Relaxed surfaces of PdSi (Pnma)

Miller indices refer to the conventional cell with roughly a = 5.6 Å, b = 3.4 Å, c = 6.2 Å. A slab's termination, or an adsorbate's site, needn't be the most stable one. Unless it was free, the lattice is the bulk crystal's, which may come from another functional.

A (111) slab with CO added as an adsorbate (COPd16Si16), relaxed in r2SCAN with the first 16 atoms held:
34
Lattice="6.5626 0 0 1.8146 6.798 0 0 0 24.5742" pbc="T T F"
Pd 1.953 5.694 6.32
Si 6.215 6.291 6.717
Si 2.06 3.443 6.932
Si 6.245 2.831 7.091
Pd 4.488 4.525 7.097
Pd 3.716 1.766 7.303
Si 1.922 0.106 7.379
Pd 6.11 0.692 8.312
Pd 6.922 4.769 8.641
Si 4.548 5.202 9.356
Pd 2.776 3.464 9.554
Si 4.34 1.607 9.709
Si 6.943 2.565 9.675
Pd 1.931 0.694 9.91
Si 1.976 5.795 10.115
Pd 6.112 6.275 10.946
Pd 5.187 3.523 11.148
Si 2.759 3.969 11.958
Pd 0.985 2.274 12.196
Si 2.549 0.4 12.425
Si 5.136 1.378 12.356
Pd 1.956 6.314 12.504
Si 6.753 4.574 12.717
Pd 4.326 4.992 13.51
Pd 3.38 2.291 13.785
Si 1.057 2.854 14.722
Pd 5.809 1.187 14.758
Si 3.297 0.151 15.033
Pd 6.851 5.237 14.975
Si 2.734 6.313 15.073
Si 5.14 3.438 15.295
Pd 2.878 4.035 15.89
C 2.863 4.217 17.815
O 2.845 4.368 18.943

A (111) slab with CO added as an adsorbate (COPd16Si16), relaxed in r2SCAN with the first 16 atoms held:
34
Lattice="6.5626 0 0 1.8146 6.798 0 0 0 24.5742" pbc="T T F"
Pd 1.953 5.694 6.32
Si 6.215 6.291 6.717
Si 2.06 3.443 6.932
Si 6.245 2.831 7.091
Pd 4.488 4.525 7.097
Pd 3.716 1.766 7.303
Si 1.922 0.106 7.379
Pd 6.11 0.692 8.312
Pd 6.922 4.769 8.641
Si 4.548 5.202 9.356
Pd 2.776 3.464 9.554
Si 4.34 1.607 9.709
Si 6.943 2.565 9.675
Pd 1.931 0.694 9.91
Si 1.976 5.795 10.115
Pd 6.112 6.275 10.946
Pd 5.205 3.525 11.125
Si 2.78 3.989 11.956
Pd 0.987 2.291 12.202
Si 5.145 1.381 12.344
Si 2.536 0.406 12.409
Pd 1.951 6.312 12.532
Si 6.769 4.584 12.704
Pd 4.371 5.014 13.47
Pd 3.385 2.286 13.764
Si 0.995 2.794 14.709
Pd 5.757 1.166 14.771
Si 3.269 0.148 14.984
Pd 6.793 5.214 14.976
Si 2.701 6.337 15.16
Si 5.093 3.451 15.27
Pd 2.705 4.085 15.796
C 4.373 3.726 16.999
O 4.341 3.709 18.164
